Relaxed structures from a DFT study of the Sc vacancy on Al/Sc-terminated L12 Al3Sc(211)

They can include metastable forms and reference structures, such as a clean host or a free molecule. Learned potentials proposed many of the starting structures, and made any amorphous part.

A slab (Al72Sc23), relaxed in r2SCAN with the first 40 atoms held:
95
Lattice="11.5588 -7.0783 0 11.5588 7.0783 0 0 0 24" pbc="T T F"
Al 4.335 -2.36 6.5
Al 7.224 -2.36 6.5
Al 10.114 -2.36 6.5
Al 13.004 -2.36 6.5
Al 15.893 -2.359 6.5
Al 18.783 -2.359 6.5
Al 10.114 4.719 6.5
Al 13.004 4.719 6.5
Sc 8.669 -4.719 7.334
Al 11.559 -4.719 7.334
Sc 14.448 -4.719 7.334
Al 5.779 2.359 7.334
Sc 8.669 2.359 7.334
Al 11.559 2.359 7.334
Sc 14.448 2.359 7.334
Al 17.338 2.359 7.334
Al 1.445 0 8.168
Al 4.335 0 8.168
Al 7.224 0 8.168
Al 10.114 0 8.168
Al 13.004 0 8.168
Al 15.893 0 8.168
Al 18.783 0 8.168
Al 21.673 0 8.168
Sc 5.779 -2.36 9.002
Al 8.669 -2.36 9.002
Sc 11.559 -2.359 9.002
Al 14.448 -2.359 9.002
Sc 17.338 -2.359 9.002
Al 8.669 4.719 9.002
Sc 11.559 4.719 9.002
Al 14.448 4.719 9.002
Al 10.114 -4.719 9.837
Al 13.004 -4.719 9.837
Al 4.335 2.359 9.837
Al 7.224 2.359 9.837
Al 10.114 2.359 9.837
Al 13.004 2.359 9.837
Al 15.893 2.359 9.837
Al 18.783 2.359 9.837
Sc 2.887 0.002 10.733
Al 5.781 -0.002 10.655
Sc 8.672 0.006 10.735
Al 11.559 0.001 10.656
Sc 14.445 0.006 10.735
Al 17.336 -0.002 10.655
Sc 20.231 0.002 10.733
Al 11.559 7.069 10.661
Al 4.344 -2.36 11.54
Al 7.218 -2.361 11.55
Al 15.899 -2.362 11.55
Al 18.773 -2.36 11.54
Al 10.128 -2.352 11.556
Al 12.989 -2.352 11.556
Al 10.126 4.718 11.559
Al 12.992 4.718 11.559
Sc 11.558 -4.747 12.298
Sc 5.776 2.332 12.322
Sc 11.559 2.337 12.332
Sc 17.341 2.332 12.322
Al 8.668 -4.729 12.405
Al 14.45 -4.729 12.406
Al 8.671 2.345 12.424
Al 14.446 2.346 12.424
Al 4.309 0.014 13.233
Al 7.237 0.02 13.242
Al 10.09 0.026 13.244
Al 13.027 0.026 13.244
Al 15.88 0.021 13.242
Al 18.809 0.014 13.232
Al 1.41 0.006 13.345
Al 21.707 0.006 13.344
Al 5.792 -2.443 14.115
Al 17.325 -2.443 14.114
Sc 8.666 -2.313 14.096
Sc 14.451 -2.313 14.096
Sc 8.636 4.736 14.062
Sc 14.48 4.737 14.061
Al 11.559 -2.472 14.178
Al 11.558 4.745 14.169
Al 10.063 -4.752 14.835
Al 13.054 -4.752 14.836
Al 4.317 2.345 14.962
Al 18.802 2.345 14.962
Al 7.213 2.358 14.965
Al 10.108 2.389 14.972
Al 13.01 2.39 14.971
Al 15.904 2.358 14.965
Al 20.203 0.121 15.65
Sc 5.771 -0.074 15.692
Sc 17.346 -0.074 15.691
Sc 11.559 -0.043 15.683
Al 2.914 0.122 15.65
Al 8.673 0.191 15.685
Al 14.445 0.191 15.684

A slab (Al72Sc23), relaxed in r2SCAN with the first 40 atoms held:
95
Lattice="11.5588 -7.0783 0 11.5588 7.0783 0 0 0 24" pbc="T T F"
Al 4.335 -2.36 6.5
Al 7.224 -2.36 6.5
Al 10.114 -2.36 6.5
Al 13.004 -2.36 6.5
Al 15.893 -2.359 6.5
Al 18.783 -2.359 6.5
Al 10.114 4.719 6.5
Al 13.004 4.719 6.5
Sc 8.669 -4.719 7.334
Al 11.559 -4.719 7.334
Sc 14.448 -4.719 7.334
Al 5.779 2.359 7.334
Sc 8.669 2.359 7.334
Al 11.559 2.359 7.334
Sc 14.448 2.359 7.334
Al 17.338 2.359 7.334
Al 1.445 0 8.168
Al 4.335 0 8.168
Al 7.224 0 8.168
Al 10.114 0 8.168
Al 13.004 0 8.168
Al 15.893 0 8.168
Al 18.783 0 8.168
Al 21.673 0 8.168
Sc 5.779 -2.36 9.002
Al 8.669 -2.36 9.002
Sc 11.559 -2.359 9.002
Al 14.448 -2.359 9.002
Sc 17.338 -2.359 9.002
Al 8.669 4.719 9.002
Sc 11.559 4.719 9.002
Al 14.448 4.719 9.002
Al 10.114 -4.719 9.837
Al 13.004 -4.719 9.837
Al 4.335 2.359 9.837
Al 7.224 2.359 9.837
Al 10.114 2.359 9.837
Al 13.004 2.359 9.837
Al 15.893 2.359 9.837
Al 18.783 2.359 9.837
Sc 2.894 0.004 10.737
Al 5.782 -0.003 10.662
Sc 8.677 0.005 10.735
Al 11.561 0.004 10.657
Sc 14.444 0.005 10.737
Al 17.328 0.002 10.654
Sc 20.215 0.003 10.71
Al 11.557 7.07 10.654
Al 4.35 -2.357 11.541
Al 7.213 -2.354 11.542
Al 18.768 -2.361 11.545
Al 10.127 4.731 11.55
Al 12.993 4.723 11.547
Al 10.129 -2.356 11.555
Al 12.996 -2.364 11.565
Al 15.9 -2.359 11.552
Sc 11.561 -4.749 12.315
Sc 5.775 2.333 12.321
Sc 17.336 2.337 12.343
Sc 11.566 2.357 12.348
Al 8.651 -4.712 12.373
Al 14.454 -4.726 12.404
Al 14.446 2.338 12.426
Al 8.681 2.359 12.416
Al 1.445 -0.006 13.232
Al 7.251 0.037 13.225
Al 10.104 0.031 13.242
Al 15.867 0.01 13.248
Al 18.803 0.018 13.223
Al 21.613 0.028 13.167
Al 4.311 0.024 13.28
Al 13.034 0.015 13.251
Sc 14.475 4.733 14.048
Al 5.771 -2.409 14.13
Sc 14.446 -2.361 14.122
Al 17.334 -2.448 14.113
Sc 8.655 -2.3 14.077
Sc 8.657 4.748 14.072
Al 11.554 -2.463 14.17
Al 11.579 4.753 14.205
Al 10.017 -4.682 14.835
Al 13.05 -4.78 14.912
Al 7.24 2.371 14.948
Al 4.348 2.317 14.952
Al 10.115 2.39 14.984
Al 13.034 2.388 14.993
Al 15.89 2.368 14.981
Al 18.802 2.363 14.964
Al 11.43 -6.909 15.479
Sc 17.36 -0.068 15.678
Sc 5.846 -0.04 15.668
Sc 11.569 -0.037 15.686
Al 20.226 0.146 15.677
Al 8.691 0.195 15.684
Al 14.458 0.173 15.69

A slab (Al72Sc23), relaxed in r2SCAN with the first 40 atoms held:
95
Lattice="11.5588 -7.0783 0 11.5588 7.0783 0 0 0 24" pbc="T T F"
Al 4.335 -2.36 6.5
Al 7.224 -2.36 6.5
Al 10.114 -2.36 6.5
Al 13.004 -2.36 6.5
Al 15.893 -2.359 6.5
Al 18.783 -2.359 6.5
Al 10.114 4.719 6.5
Al 13.004 4.719 6.5
Sc 8.669 -4.719 7.334
Al 11.559 -4.719 7.334
Sc 14.448 -4.719 7.334
Al 5.779 2.359 7.334
Sc 8.669 2.359 7.334
Al 11.559 2.359 7.334
Sc 14.448 2.359 7.334
Al 17.338 2.359 7.334
Al 1.445 0 8.168
Al 4.335 0 8.168
Al 7.224 0 8.168
Al 10.114 0 8.168
Al 13.004 0 8.168
Al 15.893 0 8.168
Al 18.783 0 8.168
Al 21.673 0 8.168
Sc 5.779 -2.36 9.002
Al 8.669 -2.36 9.002
Sc 11.559 -2.359 9.002
Al 14.448 -2.359 9.002
Sc 17.338 -2.359 9.002
Al 8.669 4.719 9.002
Sc 11.559 4.719 9.002
Al 14.448 4.719 9.002
Al 10.114 -4.719 9.837
Al 13.004 -4.719 9.837
Al 4.335 2.359 9.837
Al 7.224 2.359 9.837
Al 10.114 2.359 9.837
Al 13.004 2.359 9.837
Al 15.893 2.359 9.837
Al 18.783 2.359 9.837
Al 0 0.001 10.635
Sc 2.887 0.001 10.713
Al 5.782 -0.004 10.663
Sc 8.669 0.005 10.738
Al 11.559 0.004 10.665
Sc 14.448 0.006 10.739
Al 17.336 -0.004 10.663
Sc 20.23 0.001 10.713
Al 10.117 -2.358 11.538
Al 13.001 -2.358 11.538
Al 4.33 -2.368 11.552
Al 7.2 -2.363 11.554
Al 15.917 -2.363 11.554
Al 18.787 -2.367 11.552
Al 10.139 4.72 11.552
Al 12.979 4.72 11.552
Sc 11.558 -4.73 12.295
Al 8.667 -4.734 12.39
Al 14.45 -4.734 12.39
Sc 5.777 2.32 12.358
Sc 11.559 2.349 12.379
Sc 17.34 2.32 12.357
Al 8.686 2.355 12.431
Al 14.432 2.355 12.431
Al 1.453 0.024 13.196
Al 4.283 -0.008 13.231
Al 10.085 0.003 13.248
Al 13.032 0.003 13.248
Al 18.835 -0.008 13.232
Al 21.665 0.024 13.196
Al 7.239 0.012 13.253
Al 15.878 0.012 13.253
Al 5.77 -2.443 14.119
Al 11.558 -2.436 14.104
Al 17.347 -2.442 14.117
Sc 8.655 -2.329 14.074
Sc 14.462 -2.329 14.075
Sc 8.691 4.721 14.099
Sc 14.426 4.722 14.099
Al 10.06 -4.664 14.862
Al 13.057 -4.664 14.862
Al 4.274 2.331 14.968
Al 7.218 2.333 14.991
Al 10.076 2.252 14.955
Al 13.04 2.252 14.954
Al 15.9 2.334 14.991
Al 18.845 2.331 14.968
Al 11.558 -6.851 15.477
Sc 5.714 -0.089 15.687
Sc 11.559 -0.113 15.71
Sc 17.403 -0.089 15.687
Al 2.772 0.105 15.676
Al 8.637 0.129 15.716
Al 14.481 0.129 15.716
Al 20.345 0.104 15.674

A slab (Al72Sc23), relaxed in r2SCAN with the first 40 atoms held:
95
Lattice="11.5588 -7.0783 0 11.5588 7.0783 0 0 0 24" pbc="T T F"
Al 4.335 -2.36 6.5
Al 7.224 -2.36 6.5
Al 10.114 -2.36 6.5
Al 13.004 -2.36 6.5
Al 15.893 -2.359 6.5
Al 18.783 -2.359 6.5
Al 10.114 4.719 6.5
Al 13.004 4.719 6.5
Sc 8.669 -4.719 7.334
Al 11.559 -4.719 7.334
Sc 14.448 -4.719 7.334
Al 5.779 2.359 7.334
Sc 8.669 2.359 7.334
Al 11.559 2.359 7.334
Sc 14.448 2.359 7.334
Al 17.338 2.359 7.334
Al 1.445 0 8.168
Al 4.335 0 8.168
Al 7.224 0 8.168
Al 10.114 0 8.168
Al 13.004 0 8.168
Al 15.893 0 8.168
Al 18.783 0 8.168
Al 21.673 0 8.168
Sc 5.779 -2.36 9.002
Al 8.669 -2.36 9.002
Sc 11.559 -2.359 9.002
Al 14.448 -2.359 9.002
Sc 17.338 -2.359 9.002
Al 8.669 4.719 9.002
Sc 11.559 4.719 9.002
Al 14.448 4.719 9.002
Al 10.114 -4.719 9.837
Al 13.004 -4.719 9.837
Al 4.335 2.359 9.837
Al 7.224 2.359 9.837
Al 10.114 2.359 9.837
Al 13.004 2.359 9.837
Al 15.893 2.359 9.837
Al 18.783 2.359 9.837
Sc 2.889 0.001 10.722
Al 5.777 -0.005 10.658
Sc 8.674 0.004 10.736
Al 11.566 -0.013 10.669
Sc 14.448 0.004 10.722
Al 17.33 -0.012 10.669
Sc 20.223 0.004 10.736
Al 11.561 7.073 10.657
Al 4.341 -2.373 11.544
Al 12.997 4.706 11.544
Al 7.217 -2.363 11.55
Al 10.136 -2.359 11.552
Al 13.032 -2.364 11.581
Al 15.865 -2.365 11.581
Al 18.761 -2.359 11.552
Al 10.121 4.715 11.55
Sc 11.56 -4.747 12.308
Sc 5.778 2.331 12.308
Sc 11.559 2.327 12.328
Sc 17.339 2.328 12.327
Al 8.673 -4.72 12.424
Al 14.449 2.32 12.429
Al 8.665 2.358 12.424
Al 14.449 -4.678 12.452
Al 1.468 0.007 13.222
Al 4.311 0.007 13.222
Al 7.237 0.016 13.232
Al 10.094 0.022 13.242
Al 18.803 0.022 13.242
Al 21.66 0.016 13.232
Al 13.063 -0.07 13.275
Al 15.834 -0.07 13.276
Al 11.625 -2.39 14.049
Al 17.272 -2.39 14.05
Al 5.773 -2.433 14.111
Sc 8.668 -2.307 14.098
Al 11.565 4.645 14.111
Sc 14.449 4.744 14.099
Sc 8.671 4.771 14.098
Al 12.996 -4.753 14.854
Al 4.342 2.325 14.855
Al 13.002 2.317 14.938
Al 15.894 2.317 14.938
Al 10.145 -4.695 14.96
Al 7.193 2.382 14.96
Al 10.123 2.368 14.974
Al 18.774 2.369 14.975
Sc 5.782 -0.07 15.684
Sc 11.523 -0.053 15.704
Sc 17.374 -0.053 15.704
Al 14.449 0.087 15.719
Al 2.89 0.242 15.703
Al 8.655 0.204 15.687
Al 20.241 0.204 15.686
Sc 11.556 7.009 15.683

A slab (Al72Sc23), relaxed in r2SCAN with the first 40 atoms held:
95
Lattice="11.5588 -7.0783 0 11.5588 7.0783 0 0 0 24" pbc="T T F"
Al 4.335 -2.36 6.5
Al 7.224 -2.36 6.5
Al 10.114 -2.36 6.5
Al 13.004 -2.36 6.5
Al 15.893 -2.359 6.5
Al 18.783 -2.359 6.5
Al 10.114 4.719 6.5
Al 13.004 4.719 6.5
Sc 8.669 -4.719 7.334
Al 11.559 -4.719 7.334
Sc 14.448 -4.719 7.334
Al 5.779 2.359 7.334
Sc 8.669 2.359 7.334
Al 11.559 2.359 7.334
Sc 14.448 2.359 7.334
Al 17.338 2.359 7.334
Al 1.445 0 8.168
Al 4.335 0 8.168
Al 7.224 0 8.168
Al 10.114 0 8.168
Al 13.004 0 8.168
Al 15.893 0 8.168
Al 18.783 0 8.168
Al 21.673 0 8.168
Sc 5.779 -2.36 9.002
Al 8.669 -2.36 9.002
Sc 11.559 -2.359 9.002
Al 14.448 -2.359 9.002
Sc 17.338 -2.359 9.002
Al 8.669 4.719 9.002
Sc 11.559 4.719 9.002
Al 14.448 4.719 9.002
Al 10.114 -4.719 9.837
Al 13.004 -4.719 9.837
Al 4.335 2.359 9.837
Al 7.224 2.359 9.837
Al 10.114 2.359 9.837
Al 13.004 2.359 9.837
Al 15.893 2.359 9.837
Al 18.783 2.359 9.837
Sc 2.877 -0.001 10.713
Al 5.78 -0.007 10.654
Sc 8.665 0.006 10.733
Al 11.555 -0.006 10.653
Sc 14.455 -0.005 10.74
Al 17.346 -0.014 10.658
Sc 20.23 0.023 10.708
Al 11.547 7.059 10.672
Al 4.333 -2.371 11.52
Al 7.212 -2.363 11.54
Al 12.991 -2.361 11.549
Al 15.924 -2.362 11.542
Al 10.121 -2.362 11.552
Al 18.82 -2.355 11.56
Al 12.94 4.721 11.622
Al 10.122 4.736 11.675
Sc 11.551 -4.743 12.334
Sc 5.761 2.318 12.317
Sc 17.34 2.326 12.301
Al 8.664 -4.749 12.418
Al 14.455 -4.728 12.381
Sc 11.567 2.301 12.354
Al 14.454 2.336 12.391
Al 8.667 2.362 12.422
Al 1.439 -0.034 13.212
Al 4.283 0.01 13.206
Al 7.221 0.002 13.233
Al 10.072 0.003 13.246
Al 15.898 0.013 13.219
Al 18.823 -0.032 13.245
Al 21.59 -0.081 13.328
Al 13.029 0.008 13.253
Sc 14.547 4.691 14.046
Al 5.812 -2.467 14.075
Al 11.555 -2.406 14.12
Al 17.374 -2.435 14.08
Sc 8.656 -2.334 14.089
Sc 14.48 -2.319 14.073
Al 8.542 4.643 14.199
Sc 11.47 4.757 14.533
Al 10.041 -4.636 14.93
Al 13.105 -4.638 14.879
Al 7.12 2.283 14.928
Al 9.942 2.332 14.918
Al 15.964 2.304 14.926
Al 18.799 2.282 14.922
Al 4.287 2.31 14.97
Al 13.119 2.366 14.962
Al 11.579 -6.666 15.527
Sc 5.674 -0.133 15.674
Sc 17.321 -0.092 15.662
Al 2.74 0.019 15.658
Sc 11.54 -0.003 15.689
Al 8.611 0.177 15.72
Al 14.457 0.17 15.704

A slab (Al72Sc23), relaxed in r2SCAN with the first 40 atoms held:
95
Lattice="11.5588 -7.0783 0 11.5588 7.0783 0 0 0 24" pbc="T T F"
Al 4.335 -2.36 6.5
Al 7.224 -2.36 6.5
Al 10.114 -2.36 6.5
Al 13.004 -2.36 6.5
Al 15.893 -2.359 6.5
Al 18.783 -2.359 6.5
Al 10.114 4.719 6.5
Al 13.004 4.719 6.5
Sc 8.669 -4.719 7.334
Al 11.559 -4.719 7.334
Sc 14.448 -4.719 7.334
Al 5.779 2.359 7.334
Sc 8.669 2.359 7.334
Al 11.559 2.359 7.334
Sc 14.448 2.359 7.334
Al 17.338 2.359 7.334
Al 1.445 0 8.168
Al 4.335 0 8.168
Al 7.224 0 8.168
Al 10.114 0 8.168
Al 13.004 0 8.168
Al 15.893 0 8.168
Al 18.783 0 8.168
Al 21.673 0 8.168
Sc 5.779 -2.36 9.002
Al 8.669 -2.36 9.002
Sc 11.559 -2.359 9.002
Al 14.448 -2.359 9.002
Sc 17.338 -2.359 9.002
Al 8.669 4.719 9.002
Sc 11.559 4.719 9.002
Al 14.448 4.719 9.002
Al 10.114 -4.719 9.837
Al 13.004 -4.719 9.837
Al 4.335 2.359 9.837
Al 7.224 2.359 9.837
Al 10.114 2.359 9.837
Al 13.004 2.359 9.837
Al 15.893 2.359 9.837
Al 18.783 2.359 9.837
Al 11.564 -0.002 10.643
Al 11.56 -7.069 10.659
Sc 2.896 0.006 10.749
Al 5.783 -0.017 10.657
Sc 8.683 -0.005 10.723
Sc 14.449 0.01 10.678
Al 17.329 -0.019 10.653
Sc 20.215 0.003 10.748
Al 7.229 -2.382 11.533
Al 18.762 -2.374 11.539
Al 10.121 4.74 11.549
Al 4.344 -2.377 11.561
Al 15.853 -2.379 11.561
Al 10.18 -2.348 11.628
Al 12.988 4.732 11.562
Al 13.021 -2.338 11.67
Sc 5.806 2.302 12.303
Sc 17.323 2.303 12.317
Sc 11.537 2.372 12.272
Al 8.664 -4.741 12.418
Sc 11.568 -4.745 12.374
Al 8.664 2.343 12.4
Al 14.428 2.309 12.414
Al 14.468 -4.67 12.479
Al 15.778 -0.111 13.216
Al 1.489 0.018 13.25
Al 4.342 -0.01 13.244
Al 7.269 -0.008 13.219
Al 12.981 0.007 13.205
Al 18.759 -0.004 13.241
Al 10.182 -0.005 13.292
Al 21.646 0.029 13.264
Al 5.742 -2.478 14.082
Al 17.292 -2.491 14.054
Sc 8.598 -2.376 14.073
Sc 14.436 4.727 14.107
Sc 8.642 4.758 14.086
Al 11.541 4.642 14.155
Sc 11.754 -2.225 14.626
Al 10.079 2.334 14.837
Al 12.947 2.276 14.84
Al 10.05 -4.686 14.975
Al 13.188 -4.692 14.968
Al 4.483 2.271 14.973
Al 7.291 2.288 14.95
Al 15.831 2.262 14.955
Al 18.686 2.283 14.95
Al 14.806 -2.412 15.241
Al 8.78 0.029 15.619
Al 14.289 0.08 15.611
Sc 5.873 -0.165 15.695
Sc 17.25 -0.171 15.67
Al 2.94 0.169 15.699
Al 20.21 0.178 15.709
Sc 11.577 7.051 15.694

A slab (Al72Sc23), relaxed in r2SCAN with the first 40 atoms held:
95
Lattice="11.5588 -7.0783 0 11.5588 7.0783 0 0 0 24" pbc="T T F"
Al 4.335 -2.36 6.5
Al 7.224 -2.36 6.5
Al 10.114 -2.36 6.5
Al 13.004 -2.36 6.5
Al 15.893 -2.359 6.5
Al 18.783 -2.359 6.5
Al 10.114 4.719 6.5
Al 13.004 4.719 6.5
Sc 8.669 -4.719 7.334
Al 11.559 -4.719 7.334
Sc 14.448 -4.719 7.334
Al 5.779 2.359 7.334
Sc 8.669 2.359 7.334
Al 11.559 2.359 7.334
Sc 14.448 2.359 7.334
Al 17.338 2.359 7.334
Al 1.445 0 8.168
Al 4.335 0 8.168
Al 7.224 0 8.168
Al 10.114 0 8.168
Al 13.004 0 8.168
Al 15.893 0 8.168
Al 18.783 0 8.168
Al 21.673 0 8.168
Sc 5.779 -2.36 9.002
Al 8.669 -2.36 9.002
Sc 11.559 -2.359 9.002
Al 14.448 -2.359 9.002
Sc 17.338 -2.359 9.002
Al 8.669 4.719 9.002
Sc 11.559 4.719 9.002
Al 14.448 4.719 9.002
Al 10.114 -4.719 9.837
Al 13.004 -4.719 9.837
Al 4.335 2.359 9.837
Al 7.224 2.359 9.837
Al 10.114 2.359 9.837
Al 13.004 2.359 9.837
Al 15.893 2.359 9.837
Al 18.783 2.359 9.837
Al 11.563 0.001 10.639
Sc 2.886 0.005 10.736
Al 5.773 -0.008 10.66
Sc 8.673 0.004 10.723
Sc 14.447 0.011 10.705
Al 17.335 -0.012 10.665
Sc 20.22 0.004 10.745
Al 11.557 7.074 10.663
Al 7.221 -2.363 11.543
Al 18.764 -2.369 11.542
Al 10.12 4.713 11.548
Al 4.347 -2.366 11.563
Al 13.039 -2.362 11.589
Al 15.862 -2.366 11.573
Al 10.146 -2.349 11.553
Al 12.988 4.718 11.561
Sc 11.548 -4.736 12.341
Sc 5.787 2.323 12.311
Sc 11.556 2.332 12.317
Sc 17.351 2.329 12.334
Al 8.681 -4.709 12.423
Al 8.668 2.34 12.417
Al 14.447 2.321 12.436
Al 14.435 -4.657 12.456
Al 13.08 -0.054 13.216
Al 15.834 -0.053 13.234
Al 1.47 0.035 13.225
Al 4.312 0.019 13.223
Al 7.235 0.004 13.223
Al 10.108 0.005 13.196
Al 18.797 0.011 13.244
Al 21.656 0.009 13.243
Al 5.774 -2.423 14.105
Al 17.278 -2.435 14.056
Sc 8.667 -2.319 14.085
Sc 8.653 4.74 14.094
Al 11.547 4.652 14.14
Sc 14.439 4.767 14.117
Al 10.075 -4.745 14.925
Al 13.072 -4.578 14.906
Al 7.227 2.334 14.946
Al 10.125 2.319 14.946
Al 12.97 2.33 14.931
Al 4.374 2.386 14.93
Al 18.764 2.341 14.965
Al 15.907 2.351 14.955
Al 14.645 -2.206 15.052
Sc 11.566 -0.214 15.58
Sc 5.784 -0.07 15.684
Sc 17.315 -0.094 15.678
Sc 0.024 -0.005 15.677
Al 8.718 0.142 15.681
Al 20.222 0.167 15.707
Al 2.894 0.28 15.683
Al 14.416 0.281 15.766

A slab (Al72Sc23), relaxed in r2SCAN with the first 40 atoms held:
95
Lattice="11.5588 -7.0783 0 11.5588 7.0783 0 0 0 24" pbc="T T F"
Al 4.335 -2.36 6.5
Al 7.224 -2.36 6.5
Al 10.114 -2.36 6.5
Al 13.004 -2.36 6.5
Al 15.893 -2.359 6.5
Al 18.783 -2.359 6.5
Al 10.114 4.719 6.5
Al 13.004 4.719 6.5
Sc 8.669 -4.719 7.334
Al 11.559 -4.719 7.334
Sc 14.448 -4.719 7.334
Al 5.779 2.359 7.334
Sc 8.669 2.359 7.334
Al 11.559 2.359 7.334
Sc 14.448 2.359 7.334
Al 17.338 2.359 7.334
Al 1.445 0 8.168
Al 4.335 0 8.168
Al 7.224 0 8.168
Al 10.114 0 8.168
Al 13.004 0 8.168
Al 15.893 0 8.168
Al 18.783 0 8.168
Al 21.673 0 8.168
Sc 5.779 -2.36 9.002
Al 8.669 -2.36 9.002
Sc 11.559 -2.359 9.002
Al 14.448 -2.359 9.002
Sc 17.338 -2.359 9.002
Al 8.669 4.719 9.002
Sc 11.559 4.719 9.002
Al 14.448 4.719 9.002
Al 10.114 -4.719 9.837
Al 13.004 -4.719 9.837
Al 4.335 2.359 9.837
Al 7.224 2.359 9.837
Al 10.114 2.359 9.837
Al 13.004 2.359 9.837
Al 15.893 2.359 9.837
Al 18.783 2.359 9.837
Sc 2.877 -0.001 10.718
Al 5.781 -0.013 10.666
Sc 8.668 0.011 10.74
Al 11.558 -0.001 10.658
Sc 14.455 -0.001 10.74
Al 17.344 -0.02 10.662
Sc 20.224 0.009 10.679
Al 11.553 7.065 10.656
Al 4.326 -2.379 11.54
Al 7.206 -2.37 11.541
Al 10.115 -2.366 11.53
Al 13.004 -2.355 11.545
Al 15.928 -2.368 11.554
Al 18.819 -2.373 11.554
Al 10.106 4.736 11.635
Al 12.935 4.724 11.629
Sc 11.572 -4.721 12.302
Sc 5.767 2.307 12.339
Sc 17.36 2.303 12.336
Al 8.678 -4.757 12.385
Al 14.451 -4.738 12.395
Sc 11.552 2.314 12.357
Al 14.45 2.328 12.417
Al 8.677 2.43 12.5
Al 18.884 -0.114 13.237
Al 1.408 -0.045 13.244
Al 4.274 -0.009 13.226
Al 7.233 -0.009 13.243
Al 15.901 -0.001 13.244
Al 21.654 0.01 13.192
Al 10.08 -0.015 13.253
Al 13.04 0.01 13.264
Al 17.439 -2.425 14.033
Al 5.799 -2.464 14.085
Sc 8.654 -2.355 14.063
Al 11.554 -2.433 14.1
Sc 14.473 -2.327 14.085
Sc 14.508 4.682 14.089
Sc 11.31 4.756 14.512
Al 10.034 -4.671 14.869
Al 13.089 -4.67 14.886
Al 10.034 2.187 14.928
Al 7.183 2.259 14.901
Al 18.854 2.263 14.945
Al 4.297 2.315 14.985
Al 15.975 2.29 14.965
Al 13.046 2.352 14.992
Al 11.525 -6.702 15.588
Al 20.37 -0.11 15.625
Sc 5.683 -0.136 15.688
Sc 11.571 -0.125 15.72
Sc 17.395 -0.125 15.692
Al 2.725 0.041 15.682
Al 8.617 0.115 15.729
Al 14.47 0.17 15.71
